Relaxed surfaces of Cu3VSe3S (R3m)

Miller indices refer to the conventional cell with roughly a = 7.7 Å, c = 9.7 Å. A slab's termination, or an adsorbate's site, needn't be the most stable one. Unless it was free, the lattice is the bulk crystal's, which may come from another functional.

A (10-11) slab (18 Cu, 6 S, 18 Se and 6 V atoms), relaxed in r2SCAN with the first 18 atoms held:
48
Lattice="7.7512 0 0 0 7.8916 0 0 0 31.1471" pbc="T T F"
Cu 0 1.526 12.809
Cu 3.876 5.472 12.809
Se 0 3.523 14.161
Se 3.876 7.469 14.161
S 3.876 3.763 14.3
S 0 7.709 14.3
Cu 1.973 3.603 15.524
Cu 5.778 3.603 15.524
Cu 1.903 7.549 15.524
Cu 5.848 7.549 15.524
V 0 1.635 15.552
V 3.876 5.581 15.552
Se 1.919 1.638 16.899
Se 5.832 1.638 16.899
Se 1.956 5.584 16.899
Se 5.795 5.584 16.899
Cu 0 1.665 18.338
Cu 3.876 5.611 18.338
Cu 3.876 5.359 7.566
Se 0 3.329 8.592
Se 3.876 7.378 8.631
S 3.876 3.579 8.797
S 0 7.595 8.764
V 0 1.491 9.988
Cu 1.93 3.48 9.985
Cu 5.822 3.48 9.985
Cu 1.874 7.397 9.995
Cu 5.878 7.397 9.995
V 3.876 5.443 10.069
Se 1.921 1.503 11.361
Se 5.83 1.503 11.361
Se 1.953 5.446 11.381
Se 5.798 5.446 11.381
Se 0 3.664 19.681
Se 3.876 7.613 19.697
S 3.876 3.899 19.836
S 0 7.843 19.82
V 0 1.772 21.038
Cu 1.956 3.783 21.061
Cu 5.795 3.783 21.061
V 3.876 5.72 21.109
Cu 1.886 7.644 21.057
Cu 5.866 7.644 21.057
Se 1.97 1.776 22.414
Se 5.781 1.776 22.414
Se 2.009 5.723 22.459
Se 5.742 5.723 22.459
Cu 0 1.815 23.562

A (11-20) slab (9 Cu, 3 S, 9 Se and 3 V atoms), relaxed in r2SCAN:
24
Lattice="5.5308 0 0 0.1985 7.8891 0 0 0 26.2567" pbc="T T F"
Se 2.297 1.253 7.312
Cu 1.132 3.185 7.587
Cu 3.737 1.314 9.228
S 5.399 7.478 9.241
V 0.952 1.312 9.256
Se 5.125 3.318 9.277
Cu 1.051 7.261 11.148
Se 2.31 1.303 11.169
Cu 0.998 3.309 11.227
Se 2.404 5.267 11.209
S 5.302 3.501 13.128
Cu 3.844 5.242 13.128
V 1.06 5.295 13.128
Se 5.237 7.207 13.128
Cu 0.998 3.309 15.03
Se 2.404 5.267 15.048
Se 2.31 1.303 15.087
Cu 1.051 7.261 15.108
V 0.952 1.312 17.001
Cu 3.737 1.314 17.029
Se 5.125 3.318 16.98
S 5.399 7.478 17.016
Cu 1.132 3.185 18.67
Se 2.297 1.253 18.945

A (10-11) slab (9 Cu, 3 S, 9 Se and 3 V atoms), relaxed in r2SCAN with the first 8 atoms held:
24
Lattice="5.5308 0 0 -0.0992 5.5299 0 0 0 29.795" pbc="T T F"
Se 3.017 2.469 12.809
S 0.031 5.402 12.948
Cu 1.578 1.117 14.172
V 4.364 1.146 14.2
Cu 4.343 3.932 14.172
Se 0.176 2.517 15.547
Se 2.918 5.308 15.547
Cu 4.343 1.167 16.986
Se 3.165 2.323 7.288
S 0.094 5.34 7.452
Cu 1.679 1.027 8.632
Cu 4.434 3.833 8.632
V 4.464 1.048 8.68
Se 0.278 2.43 10.036
Se 3.006 5.208 10.036
Cu 4.444 1.067 11.456
Se 2.913 2.571 18.349
S -0.073 5.504 18.492
Cu 1.474 1.22 19.733
V 4.259 1.249 19.711
Cu 4.239 4.034 19.733
Se 0.11 2.657 21.129
Se 2.777 5.372 21.129
Cu 4.232 1.276 22.261

A (02-21) slab (12 Cu, 4 S, 12 Se and 4 V atoms), relaxed in r2SCAN with the first 16 atoms held:
32
Lattice="7.7512 0 0 -3.8756 6.8743 0 0 0 25.7124" pbc="T T F"
Cu 1.903 0.36 10.511
Cu 5.848 0.36 10.511
Cu 0 3.817 10.454
Se 1.919 2.643 11.287
Se 5.832 2.643 11.287
Se 0 6.091 11.256
S 3.876 6.345 11.367
V 0 1.558 12.085
Cu 3.876 6.161 13.627
Cu 1.973 2.704 13.684
Cu 5.778 2.704 13.684
Se 0 1.561 14.43
S 3.876 1.816 14.54
Se -1.956 4.988 14.46
Se 1.956 4.988 14.46
V 3.876 3.903 15.259
Se 3.876 3.762 6.883
Cu 3.876 1.608 7.68
Cu -2.008 4.827 7.69
Cu 2.008 4.827 7.69
Se 1.949 0.297 8.106
Se 5.802 0.297 8.106
S 0 3.989 8.192
V 0 6.085 8.905
Cu 3.876 1.624 16.802
Cu -1.903 5.059 16.856
Cu 1.903 5.059 16.856
Se 3.876 3.906 17.604
Se 1.985 0.447 17.72
Se 5.766 0.447 17.72
S 0 4.198 17.75
V 0 6.243 18.342

A (0001) slab (12 Cu, 4 S, 12 Se and 4 V atoms), relaxed in r2SCAN with the first 16 atoms held:
32
Lattice="7.7512 0 0 -3.8756 6.7127 0 0 0 25.9144" pbc="T T F"
V 0 4.475 10.53
Se 0 2.259 11.296
Se -1.919 5.583 11.296
Se 1.919 5.583 11.296
S 3.876 2.238 11.573
Cu 3.876 0.04 12.134
Cu 1.973 3.336 12.134
Cu 5.778 3.336 12.134
V 3.876 2.238 13.78
Se 3.876 0.021 14.546
Se 1.956 3.346 14.546
Se 5.795 3.346 14.546
S 0 0 14.823
Cu 1.903 1.099 15.384
Cu 5.848 1.099 15.384
Cu 3.876 4.516 15.384
V 0 0 7.369
Se 1.889 1.091 7.965
Se 5.862 1.091 7.965
Se 3.876 4.531 7.965
S 0 4.475 8.322
Cu 0 2.272 8.884
Cu -1.908 5.577 8.884
Cu 1.908 5.577 8.884
V 0 0 17.039
Se 1.925 1.112 17.802
Se 5.826 1.112 17.802
Se 3.876 4.49 17.802
Cu 0 2.42 18.23
Cu -1.78 5.503 18.23
Cu 1.78 5.503 18.23
S 0 4.475 18.914
